Relaxed surfaces of Rb2KRh2I9 (P-3m1)

Miller indices refer to the conventional cell with roughly a = 7.8 Å, c = 19.8 Å. A slab's termination, or an adsorbate's site, needn't be the most stable one. Unless it was free, the lattice is the bulk crystal's, which may come from another functional.

A (10-10) slab (36 I, 4 K, 8 Rb and 8 Rh atoms), relaxed in r2SCAN+rVV10 with the first 24 atoms held:
56
Lattice="7.7829 0 0 0 19.8784 0 0 0 29.3804" pbc="T T F"
Rh 0 3.274 12.443
Rh 0 6.648 12.443
Rb 0 11.229 12.443
I 3.891 11.73 12.378
I 3.891 18.109 12.374
K 0 18.715 12.443
I 1.886 1.769 13.532
I 5.897 1.769 13.532
I 1.889 8.149 13.534
I 5.894 8.149 13.534
I 0 4.959 14.553
Rb 3.891 4.969 14.69
Rb 3.891 14.91 14.69
I 0 14.919 14.827
I 1.889 11.73 15.846
I 5.894 11.73 15.846
I 1.886 18.109 15.848
I 5.897 18.109 15.848
K 0 1.163 16.937
Rb 0 8.65 16.937
Rh 0 13.23 16.937
Rh 0 16.605 16.937
I 3.891 1.769 17.006
I 3.891 8.149 17.002
I 3.891 14.926 8.069
Rb 0 14.927 8.258
I 1.986 11.717 9.086
I 5.797 11.717 9.086
I 1.986 18.141 9.12
I 5.797 18.141 9.12
I 0 8.163 10.244
Rh 3.891 13.215 10.167
Rh 3.891 16.626 10.174
I 0 1.754 10.251
Rb 3.891 8.695 10.402
K 3.891 1.122 10.519
I 2.073 14.917 11.268
I 5.71 14.917 11.268
I 1.835 4.959 11.378
I 5.948 4.959 11.378
I 1.835 14.919 18.002
I 5.948 14.919 18.002
I 2.073 4.961 18.112
I 5.71 4.961 18.112
K 3.891 18.756 18.861
Rb 3.891 11.184 18.978
I 0 11.716 19.137
I 0 18.125 19.129
Rh 3.891 3.253 19.207
Rh 3.891 6.664 19.213
I 1.986 1.737 20.261
I 5.797 1.737 20.261
I 1.986 8.162 20.294
I 5.797 8.162 20.294
Rb 0 4.952 21.122
I 3.891 4.952 21.311

A (11-20) slab (54 I, 6 K, 12 Rb and 12 Rh atoms), relaxed in r2SCAN+rVV10:
84
Lattice="13.4804 0 0 0 19.8784 0 0 0 27.4616" pbc="T T F"
I 7.831 8.205 7.934
I 5.649 11.673 7.934
I 7.722 1.754 8.006
I 9.939 4.948 7.99
I 3.541 14.93 7.99
I 5.758 18.124 8.006
Rh 8.89 3.285 9.829
I 6.811 5.018 9.805
Rh 8.946 6.681 9.797
I 11.17 8.157 9.801
I 2.31 11.721 9.801
Rh 4.535 13.198 9.797
I 6.67 14.86 9.805
Rh 4.59 16.593 9.829
I 11.066 1.742 9.884
I 2.414 18.136 9.884
Rb 13.168 4.96 10.033
Rb 4.667 8.736 9.961
Rb 8.813 11.142 9.961
Rb 0.313 14.918 10.033
K 4.76 0.997 10.07
K 8.721 18.881 10.07
I 9.965 4.983 11.677
I 3.515 14.896 11.677
I 1.092 1.767 11.816
I 7.802 1.863 11.802
I 1.168 8.148 11.81
I 7.904 8.161 11.758
I 5.577 11.717 11.758
I 12.312 11.731 11.81
I 5.678 18.015 11.802
I 12.389 18.112 11.816
I 3.248 4.93 11.889
I 10.232 14.948 11.889
K 11.224 1.212 13.731
I 4.327 1.715 13.731
Rh 2.178 3.251 13.731
I 0.061 4.97 13.731
Rb 6.72 5.027 13.731
Rh 2.219 6.638 13.731
I 4.414 8.11 13.731
Rb 11.209 8.613 13.731
Rb 2.272 11.266 13.731
I 9.066 11.769 13.731
Rh 11.261 13.241 13.731
Rb 6.76 14.852 13.731
I 13.419 14.908 13.731
Rh 11.302 16.627 13.731
I 9.153 18.163 13.731
K 2.257 18.667 13.731
I 1.092 1.767 15.646
I 3.248 4.93 15.573
I 10.232 14.948 15.573
I 12.389 18.112 15.646
I 7.802 1.863 15.659
I 1.168 8.148 15.652
I 7.904 8.161 15.703
I 5.577 11.717 15.703
I 12.312 11.731 15.652
I 5.678 18.015 15.659
I 9.965 4.983 15.785
I 3.515 14.896 15.785
K 4.76 0.997 17.391
Rb 13.168 4.96 17.429
Rb 0.313 14.918 17.429
K 8.721 18.881 17.391
Rb 4.667 8.736 17.5
Rb 8.813 11.142 17.5
I 11.066 1.742 17.578
Rh 8.89 3.285 17.633
Rh 4.59 16.593 17.633
I 2.414 18.136 17.578
I 6.811 5.018 17.657
Rh 8.946 6.681 17.665
I 11.17 8.157 17.661
I 2.31 11.721 17.661
Rh 4.535 13.198 17.665
I 6.67 14.86 17.657
I 7.722 1.754 19.456
I 9.939 4.948 19.471
I 7.831 8.205 19.528
I 5.649 11.673 19.528
I 3.541 14.93 19.471
I 5.758 18.124 19.456

A (10-11) slab (36 I, 4 K, 8 Rb and 8 Rh atoms), relaxed in r2SCAN+rVV10 with the first 22 atoms held:
56
Lattice="7.7829 0 0 3.8914 20.99 0 0 0 29.5273" pbc="T T F"
Rh 3.891 15.004 12.649
I 7.783 2.577 13.035
Rb 7.783 9.191 13.05
I 1.889 5.924 13.094
I 5.894 5.924 13.094
I 3.891 9.686 13.149
I 5.718 13.069 13.106
I 9.848 13.069 13.106
Rb 3.891 2.541 13.168
K 3.891 19.206 14.073
I 7.783 19.758 14.333
I 3.891 15.729 15.194
K 7.783 16.281 15.454
I 2.065 1.428 16.421
I 5.718 1.428 16.421
I 3.891 4.811 16.378
I 1.889 8.573 16.433
I 5.894 8.573 16.433
Rb 3.891 11.956 16.36
Rb 7.783 5.306 16.477
I 7.783 11.92 16.493
Rh 7.783 20.483 16.879
I 7.783 0.702 7.998
K 3.891 18.605 9.577
I 7.783 6.972 9.934
I 1.802 3.537 10.006
I 5.981 3.537 10.006
I 1.998 10.685 10.04
I 5.785 10.685 10.04
I 3.891 14.089 10.063
Rb 7.783 13.876 10.228
Rb 3.891 7.329 10.304
Rh 7.783 1.579 10.511
I 5.798 20.855 11.21
I 9.768 20.855 11.21
Rh 7.783 4.841 11.538
Rh 3.891 11.783 11.533
I 5.8 16.77 12.073
I 9.765 16.77 12.073
I 5.874 18.717 17.454
I 9.692 18.717 17.454
Rh 3.891 2.713 17.995
Rh 7.783 9.656 17.989
I 5.876 14.632 18.317
I 9.69 14.632 18.317
Rh 7.783 12.918 19.017
Rb 3.891 7.168 19.223
Rb 7.783 0.621 19.299
I 3.891 0.408 19.464
I 1.998 3.812 19.488
I 5.785 3.812 19.488
I 5.981 10.96 19.522
I 9.584 10.96 19.522
I 7.783 7.525 19.593
K 7.783 16.882 19.95
I 7.783 13.794 21.53

A (11-21) slab (54 I, 6 K, 12 Rb and 12 Rh atoms), relaxed in r2SCAN+rVV10 with the first 44 atoms held:
84
Lattice="13.4804 0 0 6.7402 20.2557 0 0 0 30.3788" pbc="T T F"
Rb 6.74 13.884 12.325
I 13.343 13.893 12.327
I 10.042 3.723 12.44
Rh 11.234 15.548 12.651
I 14.636 6.886 12.881
I 9.056 17.024 12.94
I 7.896 6.865 12.991
K 15.727 17.619 13.056
K 11.234 19.902 13.503
I 11.165 0.241 13.62
I 12.324 10.401 13.569
I 5.584 10.379 13.679
Rh 8.987 1.717 13.909
I 10.179 13.543 14.12
I 6.877 3.372 14.233
Rb 13.48 3.381 14.235
I 16.919 13.497 14.353
Rh 8.987 5.029 14.557
I 11.169 6.502 14.845
I 12.323 16.662 14.791
Rb 4.493 6.993 14.942
I 5.582 16.639 14.908
Rb 8.987 9.524 15.437
I 15.792 10.016 15.533
I 14.638 20.134 15.471
I 7.898 20.112 15.588
Rh 4.493 11.489 15.822
I 10.042 3.021 16.026
I 6.603 13.146 16.146
Rb 13.48 13.137 16.144
I 3.301 2.975 16.259
Rh 17.974 14.8 16.47
I 7.896 6.139 16.7
I 14.636 6.117 16.81
I 15.796 16.277 16.759
K 8.987 16.871 16.875
K 17.974 19.154 17.322
I 5.584 9.653 17.388
I 11.165 19.749 17.439
I 12.324 9.631 17.498
Rh 2.247 0.97 17.728
I 16.919 12.795 17.939
Rb 6.74 2.633 18.053
I 13.618 2.624 18.052
I 1.293 1.166 8.01
I 3.265 4.483 8.586
I 14.513 7.617 9.128
K 9.383 18.616 9.633
I 4.627 1.112 9.854
I 12.376 11.097 9.85
Rh 2.335 2.45 10.088
I 13.665 4.066 10.378
I 10.182 14.245 10.511
Rb 6.533 4.18 10.605
Rh 2.226 5.812 10.677
I 4.419 7.34 10.938
I 12.393 17.398 11.102
Rb 11.408 7.779 11.256
Rb 15.545 10.117 11.695
I 9.033 10.749 11.687
I 7.897 0.581 11.777
I 1.351 0.652 11.798
Rh 11.236 12.219 11.968
I 3.317 3.863 12.221
I 10.163 12.655 18.158
Rh 2.244 4.299 18.411
I 5.584 15.937 18.602
I 12.13 15.866 18.581
I 4.448 5.768 18.692
Rb 11.416 6.401 18.684
Rb 15.553 8.739 19.123
I 7.828 19.375 19.277
I 9.061 9.177 19.44
Rh 11.254 10.705 19.702
Rb 6.947 12.338 19.774
I 3.299 2.272 19.868
I 13.296 12.451 20.001
Rh 11.145 14.067 20.29
I 14.585 5.42 20.529
I 8.853 15.406 20.525
K 10.837 18.158 20.746
I 12.448 8.9 21.25
I 10.215 12.034 21.793
I 12.187 15.352 22.369

A (01-11) slab (36 I, 4 K, 8 Rb and 8 Rh atoms), relaxed in r2SCAN+rVV10 with the first 22 atoms held:
56
Lattice="7.7829 0 0 -3.8914 20.99 0 0 0 29.5211" pbc="T T F"
Rh 0 15.416 12.64
K 0 0.341 13.006
I 0 6.817 13.038
I 1.886 3.468 13.096
I 5.897 3.468 13.096
I -1.827 17.353 13.096
I 1.827 17.353 13.096
I 0 20.735 13.136
Rb 3.891 6.87 13.165
Rb 0 11.078 14.111
I 3.891 10.624 14.333
I 0 14.695 15.188
Rb 3.891 14.241 15.41
I 1.886 0.861 16.425
I 5.897 0.861 16.425
I 3.891 4.584 16.385
I 2.065 7.965 16.425
I 5.718 7.965 16.425
Rb 0 18.449 16.356
K 0 3.987 16.515
I 3.891 18.502 16.483
Rh 3.891 9.903 16.881
I 0 8.602 7.957
Rb 0 11.89 9.39
I 0 2.412 9.951
I 1.804 5.839 10.01
I 5.979 5.839 10.01
I 0 16.335 10.052
I -1.896 19.757 10.054
I 1.896 19.757 10.054
Rb 3.891 16.556 10.228
K 3.891 2.004 10.47
Rh 0 7.796 10.492
I 1.915 9.52 11.151
I 5.868 9.52 11.151
Rh 0 4.55 11.54
Rh 0 18.639 11.528
I -1.916 13.656 12.06
I 1.916 13.656 12.06
I -1.976 11.663 17.461
I 1.976 11.663 17.461
Rh 3.891 6.68 17.993
Rh 3.891 20.769 17.981
I -1.977 15.798 18.37
I 1.977 15.798 18.37
Rh 3.891 17.522 19.029
K 3.891 2.325 19.051
Rb 0 8.763 19.293
I 1.995 5.562 19.467
I 5.788 5.562 19.467
I 3.891 8.983 19.47
I -2.088 19.48 19.511
I 2.088 19.48 19.511
I 0 1.917 19.57
Rb 3.891 13.429 20.131
I 3.891 16.717 21.564

A (11-22) slab (54 I, 6 K, 12 Rb and 12 Rh atoms), relaxed in r2SCAN+rVV10 with the first 36 atoms held:
84
Lattice="13.4804 0 0 0 21.3477 0 0 0 28.9932" pbc="T T F"
Rb 11.234 6.636 12.215
K 8.987 17.427 12.261
I 3.301 2.533 12.57
I 3.439 13.226 12.578
I 10.042 2.447 12.792
I 10.179 13.139 12.799
K 4.493 19.593 13.109
Rb 2.247 9.037 13.155
I 9.052 9.504 13.337
I 11.165 20.158 13.33
I 1.156 5.48 13.791
I 5.582 16.175 13.796
Rh 8.987 0.211 13.878
I 7.896 5.439 13.896
Rh 11.234 10.901 13.885
I 12.323 16.132 13.907
Rb 0 1.789 14.496
I 6.877 1.781 14.493
Rb 6.74 12.465 14.497
I 13.343 12.473 14.5
Rh 8.987 3.353 15.108
I 12.324 8.815 15.097
Rh 11.234 14.043 15.115
I 7.898 19.47 15.086
I 5.584 8.774 15.202
I 1.158 19.427 15.197
I 11.169 4.751 15.656
I 9.056 15.444 15.663
Rb 4.493 5.217 15.838
K 2.247 16.008 15.884
I 10.042 1.115 16.194
I 10.179 11.807 16.201
I 3.301 1.028 16.415
I 3.439 11.721 16.423
K 11.234 18.175 16.732
Rb 8.987 7.618 16.778
I 1.27 0.676 7.944
I 5.503 11.461 7.913
Rb 4.179 8.169 8.848
K 2.635 18.929 9.04
I 3.28 3.846 9.111
I 3.458 14.553 9.12
I 4.593 0.271 9.749
I 2.173 10.966 9.709
Rh 2.313 1.559 10.22
I 1.045 6.833 10.242
Rh 4.443 12.27 10.208
I 5.695 17.535 10.264
I 0.176 3.118 10.816
I 6.568 13.828 10.825
Rb 6.572 3.077 11.099
Rb 0.175 13.756 11.088
Rh 2.225 4.757 11.434
Rh 4.515 15.453 11.442
I 5.48 10.198 11.502
I 12.326 10.18 11.566
I 1.315 20.847 11.558
I 7.89 20.82 11.569
I 4.44 6.175 11.958
I 2.302 16.873 11.967
I 2.3 8.079 17.035
I 4.438 18.728 17.026
I 7.894 4.074 17.427
I 5.425 14.755 17.436
I 12.33 14.782 17.424
I 1.26 4.056 17.492
Rh 4.515 9.497 17.56
Rh 2.225 20.149 17.552
Rb 6.565 0.498 17.905
Rb 0.168 11.177 17.894
I 0.172 0.427 18.168
I 6.564 11.136 18.177
I 1.045 18.067 18.73
Rh 2.297 1.984 18.786
I 5.695 7.421 18.751
Rh 4.427 12.695 18.773
I 2.148 13.983 19.244
I 4.567 3.288 19.284
I 3.46 10.408 19.882
I 3.282 21.049 19.873
K 4.105 16.673 19.953
Rb 2.562 6.085 20.145
I 5.47 13.578 21.049
I 1.238 2.793 21.08

A (0001) slab (18 I, 2 K, 4 Rb and 4 Rh atoms), relaxed in r2SCAN+rVV10 with the first 10 atoms held:
28
Lattice="7.7829 0 0 -3.8914 6.7402 0 0 0 33.1997" pbc="T T F"
Rh 0 4.493 13.326
I 0 2.316 14.831
I -1.886 5.582 14.831
I 1.886 5.582 14.831
K 3.891 2.247 15.437
K 0 4.493 17.763
I 2.005 1.158 18.369
I 5.777 1.158 18.369
I 3.891 4.424 18.369
Rh 3.891 2.247 19.873
Rb 3.891 2.247 8.349
I 0 2.312 8.404
I -1.889 5.584 8.404
I 1.889 5.584 8.404
Rh 0 4.493 9.898
Rb 0 0 11.556
I -1.834 3.434 11.621
I 1.834 3.434 11.621
I 0 6.611 11.621
Rb 0 0 21.644
I 3.891 0.129 21.578
I 2.057 3.306 21.578
I 5.726 3.306 21.578
Rh 3.891 2.247 23.302
I 2.002 1.156 24.796
I 5.781 1.156 24.796
I 3.891 4.428 24.796
Rb 0 4.493 24.85

A (01-11) slab (36 I, 4 K, 8 Rb and 8 Rh atoms), relaxed in r2SCAN+rVV10 with the first 30 atoms held:
56
Lattice="7.7829 0 0 -3.8914 20.99 0 0 0 31.8586" pbc="T T F"
I 0 8.46 12.31
I 3.891 12.53 13.165
Rb 0 12.077 13.387
Rb 3.891 16.284 14.333
I 0 2.419 14.363
I 1.827 5.801 14.402
I 5.956 5.801 14.402
I -1.886 19.686 14.402
I 1.886 19.686 14.402
K 3.891 1.823 14.492
I 0 16.337 14.46
Rh 0 7.739 14.858
I 1.889 9.51 15.409
I 5.894 9.51 15.409
Rh 0 4.543 15.942
Rh 0 18.611 15.917
I -1.889 13.644 16.449
I 1.889 13.644 16.449
Rh 0 15.416 17
K 0 0.341 17.367
I 0 6.817 17.398
I 1.886 3.468 17.456
I 5.897 3.468 17.456
Rb 3.891 6.87 17.525
I -1.827 17.353 17.457
I 1.827 17.353 17.457
I 0 20.735 17.496
Rb 0 11.078 18.471
I 3.891 10.624 18.694
I 0 14.695 19.548
I -1.96 17.288 7.775
I 1.96 17.288 7.775
I 3.891 13.991 8.003
K 3.891 19.977 8.105
Rb 0 14.01 8.245
Rh 3.891 16.332 9.364
I -1.986 11.359 10.084
I 1.986 11.359 10.084
Rh 3.891 13.149 10.575
I -2.094 15.139 10.998
I 2.094 15.139 10.998
I 3.891 18.461 10.995
Rb 3.891 8.987 12.338
Rb 3.891 14.167 19.52
I 3.891 4.693 20.864
I 2.094 8.015 20.861
I 5.688 8.015 20.861
Rh 3.891 10.005 21.284
I -1.986 11.795 21.774
I 1.986 11.795 21.774
Rh 3.891 6.823 22.495
Rb 0 9.144 23.613
K 3.891 3.178 23.754
I 3.891 9.164 23.856
I 1.96 5.867 24.084
I 5.823 5.867 24.084

A (10-10) slab (54 I, 6 K, 12 Rb and 12 Rh atoms), relaxed in r2SCAN+rVV10 with the first 32 atoms held:
84
Lattice="7.7829 0 0 0 19.8784 0 0 0 36.1205" pbc="T T F"
I 0 4.959 14.553
Rb 3.891 4.969 14.69
Rb 3.891 14.91 14.69
I 0 14.919 14.827
I 1.889 11.73 15.846
I 5.894 11.73 15.846
I 1.886 18.109 15.848
I 5.897 18.109 15.848
K 0 1.163 16.937
Rb 0 8.65 16.937
Rh 0 13.23 16.937
Rh 0 16.605 16.937
I 3.891 1.769 17.006
I 3.891 8.149 17.002
I 1.827 14.919 17.992
I 5.956 14.919 17.992
I 2.065 4.959 18.129
I 5.718 4.959 18.129
I 0 11.73 19.119
I 0 18.109 19.115
Rh 3.891 3.274 19.184
Rh 3.891 6.648 19.184
Rb 3.891 11.229 19.184
K 3.891 18.715 19.184
I 2.005 1.769 20.273
I 5.777 1.769 20.273
I 2.002 8.149 20.274
I 5.781 8.149 20.274
I 3.891 4.959 21.293
Rb 0 4.969 21.43
Rb 0 14.91 21.43
I 3.891 14.919 21.568
I 3.891 14.94 8.063
Rb 0 14.925 8.251
I 1.988 11.714 9.06
I 5.795 11.714 9.06
I 1.986 18.14 9.168
I 5.797 18.14 9.168
Rh 3.891 13.21 10.149
I 0 1.747 10.226
I 0 8.171 10.22
Rh 3.891 16.607 10.198
Rb 3.891 8.692 10.403
K 3.891 1.073 10.572
I 2.067 14.892 11.262
I 5.716 14.892 11.262
I 1.83 4.958 11.354
I 5.953 4.958 11.354
Rh 0 3.265 12.409
Rh 0 6.655 12.408
Rb 0 11.227 12.419
I 3.891 11.734 12.361
I 3.891 18.029 12.439
K 0 18.738 12.427
I 1.879 1.762 13.535
I 5.904 1.762 13.535
I 1.882 8.152 13.535
I 5.901 8.152 13.535
I 2.009 11.727 22.586
I 5.774 11.727 22.586
I 2.013 18.116 22.585
I 5.77 18.116 22.585
K 3.891 1.14 23.693
I 0 1.849 23.681
Rb 3.891 8.652 23.702
Rh 3.891 13.223 23.713
Rh 3.891 16.613 23.712
I 0 8.144 23.759
I 2.062 14.92 24.767
I 5.721 14.92 24.767
I 1.825 4.986 24.858
I 5.958 4.986 24.858
K 0 18.805 25.549
Rb 0 11.186 25.718
Rh 0 3.271 25.923
I 3.891 11.707 25.9
I 3.891 18.131 25.894
Rh 0 6.669 25.971
I 1.905 1.739 26.952
I 5.878 1.739 26.952
I 1.904 8.164 27.06
I 5.879 8.164 27.06
Rb 3.891 4.953 27.869
I 0 4.939 28.058
